Relaxed point defects in K2CuLi13Si4O16 (C2/m)

Each is one defect in a periodic cell, named by the atoms that it adds and removes. Nearby atoms may have rearranged, and its site needn't be the most stable one. Unless it was free, the lattice is the bulk crystal's, which may come from another functional.

Li in place of one O atom (Cu3K6Li40O47Si12, charge -4, atomic moments summing to 0.4 μB), loosely relaxed in r2SCAN:
108
Lattice="-7.6865 0 -7.8179 -7.711 0 7.8399 -7.6987 9.3942 0.011" pbc="T T T"
K -15.364 9.346 -7.765
O -13.322 7.969 -6.792
O -10.992 3.14 -6.254
Li -12.562 6.328 -6.172
O -8.648 1.347 -5.687
Li -6.753 1.627 -5.174
Li -14.438 7.785 -5.162
Si -16.988 9.371 -5.044
Li -9.425 3.119 -4.948
O -6.068 0.007 -4.749
O -13.55 6.214 -4.376
Li -11.519 6.166 -3.891
Li -11.26 0.512 -3.65
O -9.362 0.015 -3.437
Cu -11.904 3.195 -3.414
O -9.51 6.239 -3.406
Li -14.281 3.067 -3.077
O -9.282 3.193 -3.145
Li -5.918 0.037 -2.951
Si -6.014 3.192 -2.779
Si -13.804 6.214 -2.768
Li -8.581 1.593 -2.687
Li -16.47 4.768 -2.703
Li -16.419 7.847 -2.673
Li -8.564 4.747 -2.626
O -14.592 4.85 -2.271
O -12.349 0.017 -2.201
O -6.699 1.814 -2.213
O -6.679 4.603 -2.236
O -14.551 7.571 -2.241
O -12.334 6.207 -2.032
Si -10.376 3.199 -1.774
O -12.06 9.37 -1.667
Li -10.492 6.175 -1.602
Si -10.445 9.368 -1.552
Si -18.13 6.317 -1.47
Li -10.553 0.067 -1.251
Li -5.017 1.621 -1.051
O -9.688 1.773 -1.114
Li -12.779 4.598 -0.997
O -9.653 4.584 -1.025
Li -5.044 4.707 -0.984
Li -12.726 7.77 -1.004
O -2.216 1.357 -0.851
Li -12.782 1.595 -0.882
O -17.548 4.923 -0.835
O -17.438 7.646 -0.839
O -9.927 7.991 -0.816
Li -20.139 8.133 -0.621
O -11.717 3.208 -0.51
K -7.584 0.013 -0.343
K -7.731 3.121 -0.021
K -15.391 6.283 0.036
K -15.43 3.093 0.112
K -7.693 6.242 0.079
Li -10.832 1.909 0.294
O -11.344 0.106 0.533
Li -10.516 4.4 0.693
O -5.492 1.76 0.836
O -5.511 4.511 0.869
O -13.378 4.924 0.926
O -13.166 7.649 0.895
O -13.412 1.419 1.028
Li -2.64 1.502 1.031
Li -17.99 4.739 1.029
Li -10.395 7.838 1.042
Li -17.973 7.986 1.104
Li -12.552 3.103 1.415
Si -4.918 3.132 1.545
O -11.026 6.113 1.458
Si -12.635 6.232 1.54
Si -12.681 0.016 1.731
Li -4.959 0.04 1.728
Li -10.159 0.994 1.862
O -10.495 2.875 2.061
O -18.428 6.271 2.092
O -8.684 7.955 2.204
O -10.866 9.39 2.215
O -16.254 4.824 2.256
O -8.51 4.61 2.388
O -16.078 7.478 2.364
Li -6.806 1.638 2.546
Li -6.638 4.7 2.643
Li -14.279 7.783 2.645
Li -14.364 4.692 2.719
Li -9.428 6.208 2.728
Si -16.956 6.194 2.826
Si -9.029 3.098 2.914
O -5.612 3.111 3.043
O -13.198 6.293 3.125
Li -16.183 9.158 3.232
O -6.288 0.054 3.416
O -13.525 3.177 3.445
Cu -18.848 9.219 3.492
Li -11.462 2.887 3.847
Cu -11.548 6.315 3.958
O -9.587 3.2 4.509
O -9.879 6.31 4.764
O -17.358 9.334 4.837
Si -6.196 0.018 5.055
Li -8.783 1.596 5.211
Li -13.691 6.388 5.177
Li -16.466 7.722 5.31
O -14.626 8.036 5.589
O -6.902 1.383 5.679
O -12.234 3.182 5.76
Li -10.478 3.181 6.229
O -12.059 6.391 6.426

Li in place of one Si atom (Cu3K6Li40O48Si11, charge -3), relaxed in r2SCAN:
108
Lattice="-7.6865 0 -7.8179 -7.711 0 7.8399 -7.6987 9.3942 0.011" pbc="T T T"
O -11.035 3.132 -6.459
Li -12.581 6.239 -6.213
O -8.487 1.321 -5.625
O -16.227 7.995 -5.551
Li -14.355 7.822 -5.16
Li -6.687 1.587 -5.108
Li -9.317 3.131 -5.019
Si -16.956 9.387 -5.039
O -5.61 0.006 -4.714
O -13.157 3.132 -4.677
O -13.512 6.299 -4.454
Li -11.499 0.271 -3.896
Li -11.502 5.99 -3.9
Cu -11.622 9.347 -3.865
Cu -11.493 3.131 -3.603
O -9.484 6.291 -3.439
O -17.183 9.364 -3.429
O -9.679 3.131 -3.255
Li -6.169 0.028 -2.801
Li -13.772 3.134 -2.819
Si -6.152 3.132 -2.764
Si -13.808 6.271 -2.842
Li -16.521 4.714 -2.733
Li -16.437 7.812 -2.67
Li -8.955 1.626 -2.505
Li -8.956 4.636 -2.508
O -14.702 4.958 -2.493
O -14.551 7.653 -2.31
O -6.872 1.754 -2.248
O -6.874 4.51 -2.249
O -4.655 3.133 -2.055
O -12.342 6.277 -2.1
O -20.04 9.379 -2.088
O -12.391 3.133 -1.642
Li -10.454 6.355 -1.628
Li -18.154 9.303 -1.611
Si -2.778 0.021 -1.513
Li -10.467 3.132 -1.453
Si -18.175 6.241 -1.489
O -4.4 0.014 -1.446
Li -12.82 7.768 -0.991
Li -20.52 7.887 -0.98
O -2.138 1.389 -0.9
Li -12.078 1.53 -0.94
Li -5.151 1.63 -0.937
Li -5.151 4.633 -0.936
Li -12.062 4.734 -0.941
O -17.534 4.873 -0.878
O -9.886 1.426 -0.754
O -9.894 4.835 -0.755
O -17.528 7.589 -0.832
O -9.832 8.067 -0.845
K -14.837 3.132 -0.348
K -7.751 0.019 0.028
K -15.337 0.069 -0.046
K -7.923 3.133 -0.033
K -15.335 6.194 -0.048
K -7.754 6.243 0.028
O -13.141 1.375 0.898
O -5.624 1.768 0.915
O -5.625 4.495 0.915
O -13.144 4.888 0.901
O -13.235 7.619 0.892
O -20.934 8.037 0.902
Li -10.335 1.566 0.994
Li -2.513 1.556 0.972
Li -17.909 4.706 0.994
Li -10.328 4.698 0.999
Li -17.996 7.789 1.014
Li -10.3 7.869 1.002
Li -4.894 0.024 1.606
Li -12.557 3.133 1.61
Si -4.953 3.132 1.561
Si -12.63 6.267 1.591
Si -20.329 9.39 1.6
O -11.014 6.316 1.703
O -18.713 9.341 1.713
O -3.056 0.022 2.053
O -10.781 3.13 2.122
O -18.453 6.24 2.075
O -16.198 4.942 2.215
O -16.239 7.663 2.279
O -8.549 1.758 2.422
O -8.552 4.506 2.415
Li -14.397 4.677 2.73
Li -14.367 7.835 2.671
Li -6.657 1.595 2.79
Li -6.658 4.669 2.794
Si -16.968 6.271 2.791
Li -9.359 6.268 2.843
Si -9.322 3.132 2.867
Li -17.058 9.391 2.852
O -13.32 6.258 3.128
O -13.527 9.36 3.375
O -13.594 3.132 3.456
Li -11.591 3.132 3.972
Cu -11.633 6.31 3.965
O -9.637 3.132 4.473
O -9.931 6.284 4.747
O -17.629 9.373 4.756
Li -13.88 6.235 5.039
Si -13.819 9.386 4.987
Li -8.832 1.549 5.08
Li -16.448 7.846 5.156
O -7.014 1.303 5.331
O -14.563 8.004 5.52
Li -10.526 3.131 6.317
O -12.11 6.248 6.398

Cu in place of one O atom (Cu4K6Li39O47Si12, charge +1), loosely relaxed in r2SCAN:
108
Lattice="-7.6865 0 -7.8179 -7.711 0 7.8399 -7.6987 9.3942 0.011" pbc="T T T"
O -11.076 3.142 -6.542
Li -12.575 6.267 -6.175
O -10.732 6.272 -5.682
O -8.537 1.38 -5.507
O -16.19 8.049 -5.499
Li -6.704 1.56 -5.158
Li -14.319 7.891 -5.117
Si -16.962 9.392 -4.963
Li -9.024 3.149 -4.874
O -5.464 0.11 -4.708
O -13.14 3.148 -4.695
O -13.543 6.32 -4.439
Cu -11.433 3.144 -3.979
Li -11.504 6.335 -3.901
O -9.466 6.287 -3.367
O -17.178 9.384 -3.349
O -9.82 3.146 -3.093
Li -16.33 4.784 -3.007
Li -6.074 0 -2.771
Li -13.689 3.141 -2.822
Si -13.78 6.306 -2.829
Si -6.136 3.124 -2.689
Li -8.705 1.542 -2.604
Li -8.689 4.736 -2.617
Li -16.44 7.795 -2.645
O -14.51 4.901 -2.348
O -14.552 7.648 -2.289
O -6.831 4.51 -2.156
O -6.838 1.744 -2.13
O -12.294 6.309 -2.115
O -19.999 9.387 -2.073
O -4.63 3.126 -1.936
Li -10.46 6.298 -1.615
Li -18.163 9.369 -1.609
O -4.367 0.011 -1.514
Si -2.738 0.034 -1.48
Si -10.407 3.146 -1.521
Si -18.161 6.239 -1.5
O -12.037 3.154 -1.365
Li -12.795 4.835 -1.084
Li -12.765 1.473 -1.035
Li -20.436 7.885 -0.953
Li -5.197 1.546 -0.92
O -9.802 1.748 -0.909
O -9.792 4.532 -0.897
Li -5.2 4.723 -0.935
O -17.541 7.617 -0.85
Li -12.722 7.776 -0.938
O -2.168 1.391 -0.77
O -17.586 4.884 -0.775
O -9.822 8.047 -0.832
K -15.439 3.16 -0.136
K -15.36 0.056 0.028
K -15.371 6.249 0.009
K -7.651 6.339 -0.009
K -15.351 9.329 0.028
K -7.783 3.135 0.146
Li -12.282 3.235 0.59
O -13.166 4.908 0.808
O -13.098 1.448 0.916
Li -10.245 1.512 0.89
O -5.657 1.758 0.933
O -5.658 4.523 0.923
Li -10.202 4.756 0.939
O -13.207 7.624 0.936
O -20.914 8.081 0.921
Li -17.971 7.747 1.014
Li -10.302 7.91 1.015
Li -2.552 1.504 1.114
Li -17.939 4.777 1.114
Si -4.996 3.142 1.512
Si -12.558 0.025 1.568
Si -12.574 6.248 1.567
O -10.952 6.283 1.574
O -18.638 9.369 1.581
Li -4.902 0.005 1.66
O -10.7 3.116 1.694
O -10.768 9.391 2.158
O -16.21 4.897 2.329
O -16.194 7.632 2.327
O -8.588 1.787 2.649
O -8.607 4.514 2.589
Li -14.299 4.639 2.629
Li -12.213 2.543 2.701
Li -14.31 7.768 2.726
Li -6.66 1.58 2.768
Li -6.671 4.71 2.755
Li -9.385 6.352 2.847
Si -9.512 3.149 2.859
Si -16.946 6.274 2.859
Li -17.045 9.339 2.871
O -13.173 6.135 3.124
O -13.564 9.366 3.42
O -13.771 3.087 3.532
Li -11.539 9.308 3.942
Cu -11.536 0.357 4.026
Cu -11.508 5.574 3.951
Cu -10.86 3.177 4.685
O -9.838 0.045 4.795
Li -8.65 1.517 4.822
O -9.864 6.222 4.761
Li -13.724 6.271 5.03
Si -13.798 9.384 5.03
Li -16.431 7.862 5.195
O -6.828 1.393 5.509
O -14.556 8.033 5.567
O -12.101 6.259 6.301
Li -10.769 3.136 7.149

Cu in place of one O atom (Cu4K6Li39O47Si12, charge -1), loosely relaxed in r2SCAN:
108
Lattice="-7.6865 0 -7.8179 -7.711 0 7.8399 -7.6987 9.3942 0.011" pbc="T T T"
O -11.055 3.12 -6.618
Li -12.605 6.25 -6.217
O -10.791 6.301 -5.71
O -8.551 1.295 -5.545
O -16.28 7.95 -5.532
Li -6.699 1.425 -5.065
Li -14.393 7.733 -5.15
Si -16.986 9.33 -4.991
O -13.108 3.081 -4.77
Li -8.652 3.122 -4.791
O -13.394 9.232 -4.711
O -13.567 6.195 -4.386
Cu -11.369 3.106 -4.071
Li -11.575 6.386 -3.909
Li -19.228 9.385 -3.866
O -9.514 6.263 -3.393
O -17.186 9.335 -3.372
O -9.765 3.114 -3.138
Li -13.831 9.23 -2.851
Li -13.685 3.099 -2.821
Si -6.157 3.145 -2.825
Si -13.793 6.234 -2.766
Li -8.707 1.508 -2.651
Li -8.727 4.715 -2.651
Li -16.462 7.748 -2.678
Li -16.327 4.714 -2.59
O -6.844 1.738 -2.254
O -14.626 7.562 -2.3
O -6.869 4.552 -2.238
O -14.476 4.854 -2.193
O -12.299 6.282 -2.079
O -19.969 9.363 -2.056
O -4.713 3.238 -1.962
O -4.38 0.036 -1.844
Si -2.741 0.019 -1.654
O -12.059 3.095 -1.585
Si -10.441 3.102 -1.59
Li -10.476 6.263 -1.643
Li -18.166 9.348 -1.6
Si -18.174 6.212 -1.498
Li -5.188 1.552 -1.088
O -9.819 1.719 -0.956
Li -12.762 4.716 -0.989
Li -5.282 4.725 -0.989
O -2.238 1.377 -0.857
Li -12.741 1.491 -0.915
O -9.857 4.482 -0.922
O -17.553 7.591 -0.864
Li -12.433 7.801 -0.939
Li -20.449 7.876 -0.927
O -17.559 4.854 -0.816
O -10.072 8.032 -0.813
K -15.454 3.082 -0.149
K -7.694 3.115 -0.083
K -15.388 6.287 0.015
K -7.753 6.252 0.008
K -15.338 9.346 0.045
K -7.736 9.335 -0.012
O -5.581 1.707 0.825
O -13.324 1.348 0.94
Li -10.083 1.479 0.871
O -5.625 4.492 0.872
O -13.298 4.906 0.884
O -13.181 7.647 0.873
O -20.931 7.996 0.892
Li -10.282 4.59 0.957
Li -18.09 7.784 0.979
Li -10.354 7.858 1.034
Li -2.548 1.469 1.07
Li -17.931 4.75 1.119
Si -4.968 3.101 1.437
O -11.044 0.01 1.505
O -11.008 6.195 1.528
Si -12.627 6.252 1.537
Si -20.374 9.375 1.649
Li -4.899 0.003 1.652
Li -13.126 3.16 1.683
O -8.43 1.742 2.133
O -8.457 4.557 2.107
O -10.802 9.362 2.154
O -16.289 4.934 2.266
O -16.226 7.647 2.349
Cu -11.224 2.509 2.635
Li -6.63 1.544 2.683
Si -9.13 3.155 2.698
Li -6.617 4.658 2.653
Li -14.472 4.876 2.736
Li -14.357 7.848 2.739
Li -9.321 6.187 2.777
Si -17.013 6.295 2.83
Li -9.602 0.085 2.923
O -13.233 6.273 3.107
O -14.211 3.201 3.399
O -13.547 9.392 3.446
Cu -11.54 6.071 3.903
Cu -11.983 1.093 4.16
O -8.994 3.187 4.338
Li -10.884 3.204 4.785
O -9.875 6.162 4.752
O -17.307 9.36 4.807
Li -16.327 7.834 4.992
Li -8.639 1.548 5.107
Li -13.739 6.273 5.064
Si -13.772 9.38 5.066
O -6.794 1.349 5.602
O -14.518 7.999 5.559
O -12.105 6.247 6.33
Li -10.845 3.122 7.101

Cu in place of one O atom (Cu4K6Li39O47Si12, charge -3), loosely relaxed in r2SCAN:
108
Lattice="-7.6865 0 -7.8179 -7.711 0 7.8399 -7.6987 9.3942 0.011" pbc="T T T"
O -11.054 3.122 -6.554
Li -12.624 6.243 -6.2
O -10.82 6.293 -5.68
O -8.585 1.269 -5.603
O -16.283 7.947 -5.541
Li -14.405 7.738 -5.155
Li -6.731 1.375 -5.072
Si -16.997 9.316 -5.001
O -13.118 3.118 -4.753
Li -8.604 3.111 -4.818
O -13.336 9.219 -4.738
O -13.591 6.203 -4.383
Cu -11.367 3.121 -4.055
Li -11.569 6.379 -3.905
O -9.474 6.266 -3.393
O -17.158 9.363 -3.379
O -9.752 3.119 -3.121
O -17.389 6.238 -3.071
Si -5.833 3.122 -3.032
Li -13.765 9.3 -2.863
Li -13.738 3.117 -2.828
Si -13.774 6.244 -2.761
Li -8.589 1.552 -2.714
Li -16.301 4.741 -2.666
Li -8.593 4.686 -2.717
Li -16.396 7.776 -2.671
O -6.709 1.718 -2.381
O -6.709 4.534 -2.4
O -14.533 7.605 -2.254
O -14.459 4.88 -2.175
O -12.266 6.278 -2.103
O -19.953 9.369 -2.071
O -12.035 9.383 -1.777
Si -2.71 0.009 -1.65
O -4.665 3.129 -1.677
O -12.045 3.117 -1.575
Si -10.422 3.118 -1.574
Si -18.135 6.225 -1.618
Li -10.456 6.261 -1.625
Li -18.149 9.366 -1.574
Li -5.228 1.506 -1.077
Li -5.24 4.735 -1.063
Li -12.741 4.742 -0.97
Li -20.408 7.847 -0.952
Li -12.679 7.812 -1.002
Li -12.741 1.505 -0.936
O -9.826 1.744 -0.903
O -9.838 4.494 -0.9
O -17.564 7.596 -0.868
O -9.912 8.026 -0.86
O -2.193 1.365 -0.846
O -17.583 4.857 -0.848
K -7.612 3.12 -0.209
K -15.443 3.121 -0.102
K -15.408 6.29 0.012
K -7.713 9.341 -0.002
K -7.773 6.235 0.064
K -15.456 9.388 0.1
O -13.237 7.703 0.838
O -13.309 1.313 0.901
O -5.601 1.711 0.878
O -5.618 4.518 0.883
O -13.3 4.964 0.851
O -20.964 7.96 0.872
Li -10.273 1.577 1.007
Li -10.315 4.64 1.037
Li -18.046 7.746 0.969
Li -10.356 7.882 0.977
Li -2.555 1.46 1.091
Li -17.951 4.776 1.1
Si -4.98 3.117 1.447
O -11.049 6.294 1.493
O -18.748 9.332 1.457
Si -12.669 6.317 1.562
Si -20.363 9.341 1.601
Li -13.158 3.184 1.709
Li -12.629 9.393 1.671
O -8.455 1.74 2.069
O -8.501 4.51 2.076
O -16.309 4.962 2.244
O -10.825 9.343 2.166
O -16.289 7.673 2.293
Li -6.661 1.576 2.658
Si -9.164 3.112 2.726
Li -6.68 4.66 2.654
Li -14.428 7.895 2.722
Si -17.023 6.313 2.825
Li -9.643 0.142 2.896
Li -14.495 4.892 2.876
Li -9.58 6.154 2.868
Cu -11.334 2.972 2.967
O -13.332 6.409 3.076
O -14.4 3.119 3.273
O -5.89 0.038 3.446
Cu -11.951 4.958 3.808
Li -11.534 9.288 3.963
Cu -11.934 1.139 4.079
O -8.827 3.13 4.347
O -17.311 9.372 4.784
Li -13.646 6.326 4.988
Li -8.604 1.519 5.148
Li -10.78 3.181 5.065
Li -16.361 7.83 5.135
Si -13.77 9.393 5.079
O -14.516 8.022 5.58
O -6.767 1.359 5.655
O -12.067 6.269 6.177
Li -10.86 3.104 7.216

Cu in place of one O atom (Cu4K6Li39O47Si12, charge -2, atomic moments summing to 0.6 μB), loosely relaxed in r2SCAN:
108
Lattice="-7.6865 0 -7.8179 -7.711 0 7.8399 -7.6987 9.3942 0.011" pbc="T T T"
O -11.053 3.123 -6.547
Li -12.612 6.25 -6.189
O -10.81 6.311 -5.689
O -8.585 1.269 -5.595
O -16.259 7.948 -5.533
Li -6.75 1.379 -5.088
Li -14.373 7.771 -5.133
Si -16.995 9.311 -5.001
Li -8.625 3.115 -4.816
O -13.122 3.117 -4.748
O -13.278 9.282 -4.708
O -13.571 6.223 -4.384
Cu -11.365 3.119 -4.06
Li -11.557 6.385 -3.898
O -9.481 6.28 -3.396
O -17.165 9.349 -3.38
O -9.751 3.12 -3.127
Si -5.919 3.122 -2.989
Li -13.706 3.119 -2.823
Si -13.771 6.247 -2.763
Li -13.79 9.288 -2.84
Li -8.625 1.54 -2.703
Li -16.298 4.743 -2.686
Li -8.629 4.703 -2.703
Li -16.421 7.747 -2.69
O -6.739 1.718 -2.361
O -6.738 4.532 -2.378
O -14.55 7.6 -2.259
O -14.464 4.878 -2.195
O -12.272 6.282 -2.09
O -19.962 9.36 -2.06
O -4.368 0.019 -1.783
Si -2.74 0.029 -1.653
O -4.676 3.126 -1.724
O -12.041 3.118 -1.572
Si -10.42 3.118 -1.58
Si -18.163 6.207 -1.628
Li -10.458 6.266 -1.628
Li -18.147 9.362 -1.604
Li -5.245 1.516 -1.049
Li -12.738 4.739 -0.968
Li -5.251 4.727 -1.044
Li -12.665 7.811 -0.991
O -2.212 1.385 -0.861
Li -12.736 1.507 -0.939
O -9.817 1.741 -0.916
O -9.825 4.495 -0.911
O -17.61 4.836 -0.867
O -17.592 7.575 -0.88
Li -20.395 7.844 -0.948
O -9.932 8.047 -0.875
Li -3.173 3.106 -0.609
K -7.621 3.121 -0.186
K -15.468 3.123 -0.14
K -15.411 6.281 0.007
K -7.712 9.35 -0.002
K -7.754 6.253 0.061
K -15.431 9.372 0.08
O -13.292 1.33 0.914
O -5.595 1.714 0.877
O -5.611 4.518 0.881
O -13.292 4.942 0.868
O -13.214 7.676 0.864
O -20.929 7.986 0.894
Li -10.219 1.576 0.97
Li -10.264 4.634 0.993
Li -18.063 7.768 0.965
Li -10.368 7.868 0.971
Li -2.556 1.459 1.095
Li -17.955 4.781 1.1
Si -4.978 3.119 1.457
O -11.023 6.25 1.511
O -18.72 9.382 1.515
Si -12.641 6.288 1.569
Si -20.337 9.365 1.611
Li -13.189 3.169 1.68
Li -12.617 9.388 1.668
O -8.436 1.72 2.086
O -8.469 4.515 2.084
O -16.306 4.967 2.244
O -10.817 9.328 2.155
O -16.267 7.681 2.303
Li -6.632 1.559 2.664
Si -9.118 3.112 2.706
Li -6.648 4.676 2.657
Li -14.39 7.864 2.729
Li -14.505 4.886 2.843
Li -9.542 6.177 2.85
Si -17.019 6.322 2.823
Li -9.551 0.077 2.861
Cu -11.307 2.986 2.91
O -13.275 6.349 3.103
O -14.387 3.12 3.291
O -5.871 0.016 3.447
Cu -12.001 4.922 3.869
Li -11.547 9.259 3.952
Cu -11.99 1.194 4.116
O -8.884 3.126 4.341
O -9.695 0.024 4.74
O -9.762 6.2 4.719
Li -13.69 6.338 5.01
Li -8.602 1.513 5.133
Li -10.723 3.191 5.103
Li -16.398 7.865 5.116
Si -13.773 9.389 5.079
O -6.772 1.362 5.637
O -14.542 8.028 5.575
O -12.097 6.246 6.156

Cu in place of one Si atom (Cu4K6Li39O48Si11, charge -3), loosely relaxed in r2SCAN:
108
Lattice="-7.6865 0 -7.8179 -7.711 0 7.8399 -7.6987 9.3942 0.011" pbc="T T T"
O -10.983 3.133 -6.416
Li -12.57 6.257 -6.199
O -8.49 1.307 -5.669
O -16.232 7.986 -5.553
Li -6.69 1.593 -5.127
Li -9.334 3.129 -5.113
Li -14.368 7.829 -5.135
Si -16.958 9.385 -5.05
O -5.603 0.002 -4.718
O -13.115 3.134 -4.644
O -13.516 6.301 -4.452
Li -11.475 0.286 -3.877
Li -11.485 5.987 -3.887
Cu -11.609 9.327 -3.889
Cu -11.435 3.124 -3.523
O -9.492 6.266 -3.452
O -9.607 3.118 -3.358
O -17.183 9.387 -3.441
Li -6.136 0.042 -2.796
Li -13.848 3.145 -2.843
Si -6.125 3.134 -2.779
Li -16.512 4.737 -2.764
Si -13.817 6.293 -2.844
Li -16.454 7.846 -2.663
Li -8.889 1.658 -2.51
Li -8.926 4.584 -2.499
O -14.7 4.984 -2.457
O -6.83 1.755 -2.258
O -6.841 4.508 -2.254
O -14.555 7.678 -2.327
O -4.626 3.136 -2.071
O -12.351 6.283 -2.094
O -20.047 9.376 -2.079
O -12.571 3.149 -1.585
Li -10.451 6.298 -1.603
Li -18.147 9.372 -1.574
O -4.404 0.026 -1.46
Si -2.782 0.016 -1.526
Si -18.18 6.25 -1.501
Cu -10.626 3.051 -1.156
Li -12.785 7.778 -0.986
Li -20.485 7.879 -0.975
O -2.136 1.38 -0.908
Li -12.506 1.512 -0.949
Li -5.131 1.648 -0.94
Li -5.135 4.62 -0.937
Li -12.407 4.768 -0.926
O -17.531 4.885 -0.886
O -9.857 8.054 -0.855
O -17.553 7.604 -0.841
O -9.635 1.37 -0.721
O -9.718 4.869 -0.735
K -15.074 3.141 -0.272
K -15.358 6.247 -0.055
K -7.635 0.001 0.031
K -7.837 3.14 -0.007
K -7.676 6.252 0.021
O -13.215 1.367 0.892
Li -10.323 1.584 0.948
O -5.568 1.772 0.941
O -5.569 4.494 0.941
O -13.2 4.901 0.894
O -13.228 7.624 0.885
O -20.932 8.033 0.893
Li -2.526 1.531 0.962
Li -17.923 4.733 0.982
Li -10.338 4.668 0.953
Li -17.984 7.817 1.012
Li -10.29 7.844 1.001
Li -12.534 3.129 1.537
Si -12.652 0.001 1.578
Li -4.884 0.008 1.627
Si -4.902 3.134 1.596
Si -12.643 6.266 1.586
O -11.025 6.28 1.667
O -18.732 9.38 1.668
O -3.061 0.009 2.051
O -10.759 3.127 2.144
O -18.457 6.256 2.07
O -16.201 4.956 2.17
O -16.244 7.672 2.282
O -8.515 1.759 2.464
O -8.516 4.505 2.456
Li -14.4 4.673 2.712
Li -14.381 7.829 2.702
Li -9.353 0.014 2.821
Li -6.624 1.597 2.764
Li -6.626 4.673 2.767
Si -16.97 6.27 2.78
Li -9.353 6.25 2.823
Si -9.299 3.132 2.886
O -13.317 6.264 3.124
O -13.577 3.134 3.44
O -13.535 9.363 3.38
Li -11.581 3.135 3.947
Cu -11.623 6.337 3.945
O -9.616 3.131 4.492
O -9.931 6.298 4.737
O -17.628 9.362 4.745
Li -13.852 6.22 5.046
Si -13.827 9.363 4.988
Li -8.819 1.529 5.057
Li -16.468 7.814 5.154
O -7.003 1.283 5.375
O -14.573 7.98 5.498
Li -10.512 3.133 6.274
O -12.115 6.238 6.382
K -7.678 0.017 7.766

Cu in place of one Si atom (Cu4K6Li39O48Si11, charge -2, atomic moments summing to 1 μB), loosely relaxed in r2SCAN:
108
Lattice="-7.6865 0 -7.8179 -7.711 0 7.8399 -7.6987 9.3942 0.011" pbc="T T T"
O -10.978 3.134 -6.313
Li -12.58 6.255 -6.224
O -8.502 1.335 -5.611
O -16.226 8.001 -5.556
Li -14.358 7.835 -5.151
Li -6.685 1.581 -5.109
Li -9.336 3.13 -5.028
Si -16.963 9.386 -5.042
O -5.594 0.016 -4.725
O -13.143 3.133 -4.64
O -13.528 6.302 -4.45
Li -11.516 0.112 -3.91
Li -11.528 6.155 -3.926
Cu -11.598 9.379 -3.895
Cu -11.522 3.13 -3.504
O -9.505 6.291 -3.445
O -17.203 9.362 -3.434
O -9.692 3.119 -3.225
Li -6.129 0.027 -2.8
Li -13.872 3.148 -2.79
Si -6.13 3.133 -2.788
Si -13.823 6.278 -2.839
Li -16.511 4.721 -2.741
Li -16.449 7.819 -2.663
Li -8.849 1.579 -2.542
Li -8.885 4.668 -2.54
O -14.691 4.955 -2.453
O -6.852 1.755 -2.275
O -6.867 4.503 -2.267
O -14.56 7.66 -2.311
O -4.638 3.138 -2.075
O -12.349 6.282 -2.106
O -20.048 9.37 -2.086
O -12.397 3.138 -1.679
Li -10.477 6.364 -1.653
Li -18.173 9.314 -1.609
O -4.409 0.022 -1.466
Si -2.786 0.029 -1.522
Si -18.182 6.235 -1.496
Cu -10.356 3.094 -1.25
Li -12.468 1.518 -0.965
Li -12.805 7.774 -0.992
Li -20.509 7.876 -0.977
O -2.152 1.398 -0.895
Li -5.125 1.642 -0.947
Li -5.127 4.625 -0.941
Li -12.28 4.759 -0.935
O -17.546 4.864 -0.872
O -9.853 8.067 -0.857
O -9.722 1.354 -0.763
O -9.83 4.888 -0.775
O -17.546 7.588 -0.841
K -15.123 3.145 -0.195
K -7.772 3.132 0.012
K -15.354 6.223 -0.041
K -7.723 6.27 0.022
K -15.37 9.372 0.038
O -13.189 1.376 0.877
O -5.554 1.776 0.934
O -5.558 4.49 0.935
O -13.166 4.887 0.878
O -13.229 7.62 0.885
O -20.94 8.038 0.892
Li -2.549 1.544 0.981
Li -10.292 1.554 0.975
Li -17.944 4.722 1.002
Li -10.305 4.698 0.994
Li -17.998 7.801 1.001
Li -10.309 7.863 0.992
Si -12.641 0.003 1.57
Li -4.889 0.012 1.603
Li -12.565 3.129 1.613
Si -4.904 3.134 1.608
Si -12.632 6.261 1.575
O -11.014 6.296 1.671
O -18.722 9.367 1.668
O -3.065 0.008 2.055
O -10.763 3.124 2.105
O -18.461 6.259 2.074
O -16.212 4.93 2.225
O -16.235 7.659 2.279
O -8.524 1.758 2.401
O -8.533 4.502 2.388
Li -14.393 4.685 2.725
Li -14.367 7.822 2.685
Li -9.343 0 2.825
Li -6.635 1.589 2.764
Li -6.642 4.679 2.77
Si -16.974 6.272 2.785
Li -9.347 6.268 2.832
Si -9.302 3.129 2.853
O -13.307 6.249 3.116
O -13.579 3.137 3.432
O -13.544 9.361 3.385
Li -11.572 3.134 3.944
Cu -11.617 6.28 3.945
O -9.605 3.132 4.46
O -9.926 6.272 4.743
O -17.621 9.387 4.75
Li -13.849 6.231 5.042
Si -13.834 9.376 4.996
Li -8.814 1.545 5.08
Li -16.459 7.844 5.148
O -6.986 1.31 5.399
O -14.577 7.995 5.514
Li -10.519 3.133 6.255
O -12.118 6.241 6.378
K -7.685 0.034 7.784
